Relaxed point defects in CdP2 (P43212)

Each is one defect in a periodic cell, named by the atoms that it adds and removes. Nearby atoms may have rearranged, and its site needn't be the most stable one. Unless it was free, the lattice is the bulk crystal's, which may come from another functional.

One interstitial H atom (Cd16HP32, net moment 1 μB), relaxed in r2SCAN with the lattice free:
49
Lattice="-5.3745 -5.3347 0.0258 -5.3555 5.3157 0.0042 0.0267 -15.936 -19.8377" pbc="T T T"
Cd -1.997 -15.152 -18.864
Cd -7.366 -15.141 -18.836
P -3.818 -16.981 -18.507
P -3.817 -11.641 -18.545
P -2.771 -13.156 -17.39
P -5.463 -16.082 -17.316
P -8.132 -13.168 -17.328
P -5.451 -10.755 -17.331
P -6.476 -12.268 -16.153
P -1.135 -12.263 -16.185
Cd -4.649 -14.096 -15.845
Cd -4.663 -8.774 -15.838
Cd -7.173 -11.299 -13.897
Cd -1.86 -11.3 -13.934
P -9.001 -9.469 -13.595
P -3.692 -9.487 -13.586
P -5.164 -5.202 -12.528
P -5.207 -10.501 -12.399
P -2.767 -7.857 -12.403
P -8.138 -7.839 -12.346
P -4.289 -6.798 -11.269
P -4.315 -12.134 -11.187
Cd -0.743 -8.669 -10.981
Cd -6.133 -8.598 -10.864
Cd -3.263 -6.045 -9.074
Cd -8.765 -6.046 -8.898
P -6.754 -4.379 -8.73
P -6.889 -9.533 -8.599
P -2.151 -7.948 -7.775
P -8 -8.073 -7.452
P -5.156 -5.266 -7.444
P -5.316 -10.487 -7.337
H -3.358 -8.466 -6.858
P -4.177 -3.731 -6.254
P -4.595 -9.054 -5.938
Cd -6.196 -7.078 -5.895
Cd -5.963 -1.892 -5.876
Cd -3.504 -4.683 -3.971
Cd -8.943 -4.694 -3.841
P -7.087 -6.46 -3.599
P -7.022 -1.19 -3.633
P -5.526 -5.448 -2.482
P -7.931 -2.794 -2.397
P -2.587 -2.783 -2.428
P -5.54 -0.162 -2.412
P -6.427 1.505 -1.253
P -6.412 -3.836 -1.245
Cd -4.568 3.321 -0.96
Cd -4.57 -2.04 -0.902

One interstitial He atom (Cd32HeP64), relaxed in r2SCAN with the lattice free:
97
Lattice="10.6398 -0.0036 0.0122 -0.0036 10.6398 -0.0122 -15.9427 15.9427 19.8119" pbc="T T T"
Cd 3.339 0.814 0.941
Cd 8.661 0.81 0.948
Cd 3.342 6.132 0.937
Cd 8.66 6.131 0.942
P 1.528 4.298 1.268
P 6.846 4.297 1.274
P 1.522 9.621 1.261
P 6.844 9.615 1.268
P 2.559 2.788 2.44
P 7.879 2.786 2.442
P 2.557 8.109 2.427
P 7.876 8.105 2.439
P -0.099 5.202 2.47
P 5.22 5.2 2.479
P -0.104 10.523 2.467
P 5.215 10.518 2.467
P -1.135 3.691 3.636
P 4.185 3.69 3.645
P -1.139 9.012 3.633
P 4.179 9.011 3.638
Cd 0.677 7.182 3.964
Cd 5.993 7.178 3.977
Cd 0.674 12.495 3.967
Cd 5.99 12.491 3.963
Cd -1.845 9.966 5.893
Cd 3.469 9.973 5.895
Cd -1.855 15.311 5.866
Cd 3.467 15.298 5.882
P -3.689 6.474 6.224
P 1.647 6.483 6.216
P -3.694 11.777 6.204
P 1.635 11.789 6.225
P -2.783 8.092 7.435
P 2.542 8.096 7.44
P -5.198 10.75 7.385
P 0.125 10.75 7.392
P -2.811 13.427 7.388
P 2.532 13.425 7.423
P -5.205 16.078 7.377
P 0.124 16.089 7.36
P -4.294 9.13 8.599
P 1.032 9.131 8.609
P -4.307 14.451 8.581
P 1 14.467 8.57
Cd -6.128 7.314 8.934
Cd -0.8 7.315 8.929
Cd -6.137 12.627 8.928
Cd -0.88 12.652 8.882
He 1.481 12.096 9.89
Cd -8.631 15.122 10.827
Cd -3.304 15.127 10.834
Cd -8.603 9.738 10.885
Cd -3.3 9.815 10.851
P -6.788 11.619 11.197
P -1.484 11.647 11.171
P -6.808 16.951 11.174
P -1.488 16.961 11.168
P -7.829 13.151 12.344
P -2.519 13.157 12.339
P -2.527 18.472 12.332
P -5.166 10.742 12.407
P 0.135 10.74 12.387
P -5.18 16.053 12.378
P 0.132 16.056 12.382
P -7.832 18.447 12.367
P -9.465 12.254 13.542
P -4.144 17.566 13.543
P -4.132 12.262 13.563
P -9.481 17.564 13.551
Cd -5.956 14.086 13.885
Cd -0.642 14.084 13.884
Cd -5.948 19.404 13.889
Cd -0.652 19.409 13.875
Cd -8.764 16.609 15.804
Cd -3.437 16.607 15.802
Cd -8.763 21.933 15.788
Cd -3.437 21.931 15.803
P -12.243 14.797 16.129
P -6.925 14.8 16.134
P -12.247 20.119 16.122
P -6.927 20.12 16.131
P -10.736 15.834 17.3
P -5.415 15.835 17.3
P -13.15 18.495 17.328
P -7.829 18.494 17.337
P -10.736 21.155 17.288
P -5.416 21.156 17.297
P -13.149 23.816 17.328
P -7.831 23.814 17.328
P -11.64 17.463 18.499
P -6.318 17.461 18.505
P -11.638 22.78 18.494
P -6.321 22.782 18.499
Cd -15.123 19.278 18.825
Cd -9.805 19.276 18.831
Cd -15.127 24.6 18.818
Cd -9.804 24.594 18.826

One interstitial C atom (CCd32P64), relaxed in r2SCAN with the lattice free:
97
Lattice="10.6884 -0.0357 -0.0229 -0.0356 10.6265 -0.0043 15.9369 15.8782 19.7986" pbc="T T T"
Cd 8.669 11.314 0.919
Cd 3.384 0.824 0.973
P 7.377 4.067 1.031
Cd 8.932 6.168 0.966
Cd 3.185 6.162 1.052
P 1.499 4.243 1.33
P 6.836 9.521 1.301
P 1.483 9.641 1.288
P 5.859 5.496 1.599
P 7.99 2.61 2.504
P 2.61 2.786 2.505
P 7.852 7.998 2.49
P 2.488 8.146 2.485
P 5.23 10.496 2.491
P 10.54 10.464 2.477
P 10.637 5.124 2.571
C 4.685 5.222 2.77
P 9.579 3.599 3.696
P 4.178 3.78 3.723
P 4.12 9.047 3.666
P 9.495 8.954 3.654
Cd 5.768 7.101 3.97
Cd 11.332 7.165 4.038
Cd 11.37 12.412 3.986
Cd 5.905 12.552 3.961
Cd 8.729 9.94 5.879
Cd 14.091 9.902 5.931
Cd 8.724 15.222 5.898
Cd 14.023 15.173 5.942
P 6.868 6.375 6.19
P 6.887 11.751 6.211
P 12.27 6.396 6.271
P 12.244 11.698 6.264
P 7.793 8.021 7.375
P 10.711 10.67 7.402
P 16.087 10.672 7.382
P 7.792 13.354 7.445
P 10.703 15.987 7.405
P 16.038 15.961 7.394
P 13.15 8.026 7.477
P 13.122 13.317 7.488
P 11.609 9.049 8.619
P 17.002 9.029 8.557
P 16.968 14.348 8.594
P 11.593 14.362 8.623
Cd 9.757 7.242 8.909
Cd 15.156 7.233 8.933
Cd 9.762 12.55 8.936
Cd 15.138 12.538 8.934
Cd 17.949 9.732 10.827
Cd 12.583 9.756 10.867
Cd 12.579 15.072 10.863
Cd 17.92 15.053 10.851
P 9.073 11.601 11.201
P 14.407 11.583 11.181
P 9.042 16.926 11.182
P 14.401 16.899 11.186
P 18.723 13.079 12.339
P 18.704 18.401 12.337
P 10.705 10.702 12.405
P 16.055 10.677 12.356
P 13.38 13.098 12.355
P 10.678 16.018 12.373
P 16.034 15.994 12.385
P 13.36 18.412 12.351
P 17.092 12.177 13.536
P 11.72 17.517 13.547
P 17.076 17.505 13.547
P 11.748 12.212 13.569
Cd 15.277 14.01 13.885
Cd 20.613 14.011 13.868
Cd 15.261 19.343 13.867
Cd 20.593 19.318 13.881
Cd 23.138 16.468 15.745
Cd 17.808 16.541 15.794
Cd 17.777 21.837 15.779
Cd 23.116 21.843 15.805
P 14.298 14.721 16.133
P 19.651 14.729 16.122
P 19.621 20.037 16.135
P 14.295 20.071 16.11
P 24.091 18.364 17.232
P 21.17 15.747 17.294
P 15.808 15.786 17.277
P 15.809 21.081 17.294
P 21.113 21.097 17.308
P 18.699 23.729 17.31
P 18.731 18.413 17.351
P 24.062 23.71 17.351
P 14.882 17.391 18.487
P 20.266 17.383 18.498
P 14.945 22.743 18.479
P 20.168 22.697 18.534
Cd 22.135 19.168 18.692
Cd 16.732 19.191 18.842
Cd 22.043 24.466 18.841
Cd 16.763 24.568 18.806

One interstitial B atom (BCd32P64, net moment 1 μB), relaxed in r2SCAN with the lattice free:
97
Lattice="10.6579 0.0251 0.0284 0.025 10.6297 0.0147 -15.9721 -15.9542 19.8752" pbc="T T T"
Cd 3.352 0.824 1.001
Cd 8.677 0.833 1.003
Cd 3.365 6.137 0.998
Cd 8.697 6.155 1.007
P 1.533 -1.011 1.319
P 6.857 -0.998 1.343
P 1.548 4.301 1.331
P 6.88 4.322 1.325
P -0.101 -0.117 2.517
P 2.581 2.795 2.509
P 7.913 2.814 2.496
P -0.085 5.2 2.527
P 5.252 5.216 2.533
P 2.59 8.107 2.503
P 7.919 8.118 2.52
P 5.226 -0.105 2.55
P -1.132 -1.637 3.676
P 4.183 -1.622 3.705
P -1.13 3.69 3.689
P 4.219 3.704 3.7
Cd 0.679 1.849 4.025
Cd 6.035 1.875 4.025
Cd 0.705 7.162 4.031
Cd 6.028 7.179 4.049
Cd -1.818 -0.686 5.93
Cd -1.848 4.646 5.95
Cd 3.504 4.698 5.933
Cd 3.458 -0.69 5.976
P -3.607 1.159 6.23
P -3.725 -4.171 6.279
P 1.625 -4.169 6.281
P 1.612 1.119 6.289
P -5.146 0.109 7.319
P 0.124 -5.243 7.43
P 2.517 2.802 7.403
P -5.234 -5.192 7.462
P 2.489 -2.554 7.523
P -2.817 -2.541 7.472
P 0.088 0.118 7.47
P -2.752 2.771 7.506
P 0.866 -1.619 8.595
P -4.304 -1.465 8.645
P -4.293 -6.815 8.665
P 1.053 -6.827 8.663
Cd -6.103 2.059 8.733
Cd -0.921 -3.439 8.949
Cd -6.155 -3.268 9.013
Cd -0.78 2.003 9.05
P -7.115 0.325 10.244
Cd -8.591 -6.202 10.934
Cd -3.339 -6.123 10.962
Cd 1.583 -1.12 10.951
Cd -3.365 -0.742 10.956
P -6.833 -4.276 11.276
P -1.494 -4.286 11.284
P -1.494 1.072 11.335
B -6.644 1.085 11.827
P -2.521 -2.747 12.428
P -7.745 -8.096 12.505
P -2.509 -8.029 12.509
P 0.157 -5.185 12.479
P -5.196 -5.146 12.489
P -7.876 -2.786 12.472
P 0.108 0.177 12.567
P -5.112 0.287 12.606
P -9.426 -8.99 13.636
P -9.494 -3.718 13.667
P -4.144 -3.639 13.652
P -4.082 -8.878 13.807
Cd -0.595 -7.131 14.019
Cd -5.953 -1.782 13.955
Cd -0.661 -1.849 14.027
Cd -5.943 -7.075 14.059
Cd -8.746 -9.93 15.915
Cd -8.757 -4.617 15.94
Cd -3.42 -4.599 15.927
Cd -3.384 -9.911 15.999
P -6.906 -11.741 16.243
P -12.243 -11.766 16.256
P -12.229 -6.443 16.253
P -6.911 -6.404 16.296
P -7.823 -13.362 17.446
P -10.723 -10.726 17.411
P -5.4 -10.712 17.424
P -10.722 -5.411 17.431
P -13.159 -13.389 17.453
P -13.124 -8.052 17.488
P -7.812 -8.051 17.471
P -5.388 -5.381 17.45
P -11.648 -14.419 18.625
P -6.322 -14.389 18.636
P -11.612 -9.104 18.635
P -6.301 -9.089 18.634
Cd -15.139 -12.611 18.949
Cd -9.803 -12.607 18.95
Cd -15.126 -7.296 18.956
Cd -9.785 -7.287 18.975

One interstitial Ag atom (AgCd32P64), relaxed in r2SCAN with the lattice free:
97
Lattice="10.6496 -0.0086 -0.0158 -0.0086 10.6477 0.0028 15.9582 -15.9793 19.8627" pbc="T T T"
Cd 8.684 0.745 0.913
Cd 3.312 0.803 0.948
Cd 8.689 6.136 0.948
Cd 3.34 6.121 0.958
P 1.52 -1.047 1.302
P 1.532 4.28 1.299
P 6.866 4.307 1.254
P 6.854 9.563 1.267
P 5.217 -0.178 2.433
P 7.972 2.799 2.367
P 10.549 -0.138 2.493
P 2.555 2.767 2.478
P 5.257 5.207 2.474
P 10.57 5.2 2.486
P 2.555 8.09 2.47
P 7.884 8.077 2.471
P 4.185 -1.645 3.67
P 9.502 -1.636 3.671
P 4.183 3.71 3.65
P 9.527 3.696 3.658
Cd 6.196 1.737 3.789
Cd 11.313 1.834 4.011
Cd 5.987 7.166 4.015
Cd 11.309 7.178 3.993
Ag 15.075 2.14 5.756
Cd 8.776 -0.701 5.941
Cd 14.072 -0.663 5.903
Cd 8.757 4.622 5.926
Cd 14.037 4.79 5.9
P 6.93 -4.216 6.272
P 12.207 -4.157 6.281
P 6.902 1.113 6.3
P 12.19 1.113 6.299
P 16.06 -5.24 7.43
P 10.71 -5.232 7.456
P 7.858 -2.599 7.47
P 13.166 -2.552 7.466
P 16.051 0.041 7.484
P 10.679 0.087 7.498
P 7.831 2.742 7.477
P 13.142 2.74 7.47
P 16.975 -6.873 8.626
P 11.627 -6.834 8.653
P 17.02 -1.589 8.657
P 11.648 -1.532 8.657
Cd 9.822 -3.34 9
Cd 15.142 -3.347 8.972
Cd 9.795 2.009 9.016
Cd 15.129 1.97 9.006
Cd 17.942 -6.16 10.887
Cd 12.606 -6.147 10.907
Cd 12.602 -0.831 10.915
Cd 17.945 -0.844 10.912
P 9.101 -4.312 11.248
P 14.423 -4.314 11.23
P 9.092 1.015 11.26
P 14.415 1.003 11.251
P 13.389 -8.126 12.406
P 18.714 -8.128 12.406
P 16.054 -5.224 12.426
P 13.392 -2.806 12.408
P 18.721 -2.814 12.411
P 16.052 0.1 12.443
P 10.729 -5.218 12.45
P 10.722 0.108 12.457
P 11.768 -9.027 13.617
P 17.089 -9.032 13.609
P 11.768 -3.708 13.616
P 17.089 -3.72 13.604
Cd 15.279 -7.192 13.931
Cd 20.604 -7.199 13.935
Cd 15.281 -1.878 13.939
Cd 20.607 -1.881 13.939
Cd 23.14 -10.009 15.845
Cd 17.809 -9.998 15.857
Cd 17.811 -4.677 15.855
Cd 23.13 -4.683 15.851
P 14.329 -11.811 16.195
P 19.645 -11.815 16.186
P 14.322 -6.485 16.19
P 19.647 -6.488 16.193
P 21.159 -10.778 17.347
P 18.746 -13.44 17.396
P 24.077 -13.448 17.382
P 15.839 -10.776 17.364
P 18.745 -8.116 17.395
P 24.076 -8.124 17.378
P 15.837 -5.453 17.354
P 21.157 -5.454 17.362
P 14.946 -14.474 18.555
P 20.261 -14.472 18.564
P 20.256 -9.157 18.558
P 14.94 -9.143 18.563
Cd 16.776 -12.655 18.902
Cd 22.103 -12.66 18.875
Cd 22.099 -7.357 18.871
Cd 16.776 -7.33 18.897

One interstitial Fe atom (Cd32FeP64, net moment 2 μB), relaxed in r2SCAN with the lattice free:
97
Lattice="10.6761 -0.0143 0.0254 -0.0143 10.6879 0.0071 -15.9461 -15.9972 19.8366" pbc="T T T"
Cd 8.662 0.753 1.006
Cd 3.418 0.857 1.012
Cd 3.333 6.155 0.986
Cd 8.677 6.169 1.066
P 1.584 -0.963 1.334
P 6.877 4.316 1.319
P 6.846 -1.066 1.36
P 1.543 4.299 1.354
P -0.098 -0.115 2.513
P 2.591 2.8 2.528
P 7.906 2.785 2.476
P -0.102 5.202 2.538
P 5.237 5.223 2.521
P 2.562 8.161 2.47
P 5.247 -0.135 2.571
P 7.873 8.136 2.568
P 4.187 -1.65 3.71
P -1.127 -1.63 3.689
P -1.149 3.684 3.685
P 4.22 3.715 3.713
Cd 0.672 1.852 4.023
Cd 6.03 1.867 4.034
Cd 0.675 7.211 4.004
Cd 5.975 7.196 4.06
Cd -1.852 -0.664 5.938
Cd -1.869 4.672 5.93
Cd 3.475 -0.673 5.955
Cd 3.478 4.674 5.959
P -3.694 -4.201 6.262
P 1.651 -4.196 6.261
P 1.64 1.144 6.278
P -3.693 1.154 6.263
P -5.205 -5.236 7.429
P 0.132 -5.237 7.417
P -5.212 0.114 7.418
P 0.125 0.107 7.441
P -2.8 -2.56 7.46
P 2.541 -2.568 7.481
P -2.805 2.79 7.47
P 2.535 2.779 7.482
P -4.307 -6.869 8.631
P 1.028 -6.868 8.628
P -4.32 -1.526 8.619
P 1.018 -1.534 8.637
Cd -0.819 -3.352 8.949
Cd -6.154 -3.345 8.948
Cd -6.158 2.002 8.947
Cd -0.825 2.005 8.955
Cd -8.678 -6.145 10.856
Cd -3.354 -6.15 10.891
Cd -8.696 -0.796 10.861
Cd -3.368 -0.818 10.877
P -6.854 -4.327 11.202
P -1.528 -4.31 11.208
P -6.876 1.04 11.204
P -1.572 1.032 11.192
P -7.92 -2.804 12.328
P -7.896 -8.124 12.351
P -2.581 -8.145 12.368
P -5.237 -5.226 12.438
P 0.108 -5.207 12.411
P -2.566 -2.794 12.371
P -5.25 0.133 12.411
P 0.061 0.128 12.388
P -9.593 -8.995 13.478
P -4.196 -9.056 13.589
P -9.53 -3.69 13.567
P -4.193 -3.695 13.579
Cd -6.047 -1.876 13.83
Cd -0.71 -7.165 13.89
Cd -0.676 -1.863 13.916
Cd -6.025 -7.228 13.954
Cd -8.968 -9.909 15.704
Cd -3.403 -10.048 15.81
Cd -8.773 -4.636 15.833
Cd -3.399 -4.609 15.832
P -6.732 -11.974 16.179
P -12.236 -11.848 16.185
P -12.257 -6.451 16.155
P -6.935 -6.42 16.21
Fe -6.905 -9.933 17.164
P -5.117 -11.159 17.346
P -10.755 -10.778 17.35
P -13.174 -8.107 17.319
P -10.736 -5.442 17.341
P -5.389 -5.38 17.308
P -13.118 -13.478 17.41
P -7.794 -13.495 17.393
P -7.813 -7.915 17.614
P -11.695 -9.147 18.534
P -11.583 -14.493 18.551
P -6.316 -14.545 18.583
Cd -9.748 -12.637 18.874
P -6.259 -8.712 18.88
Cd -14.967 -7.108 18.86
Cd -15.075 -12.867 19.043
Cd -9.931 -7.301 18.952
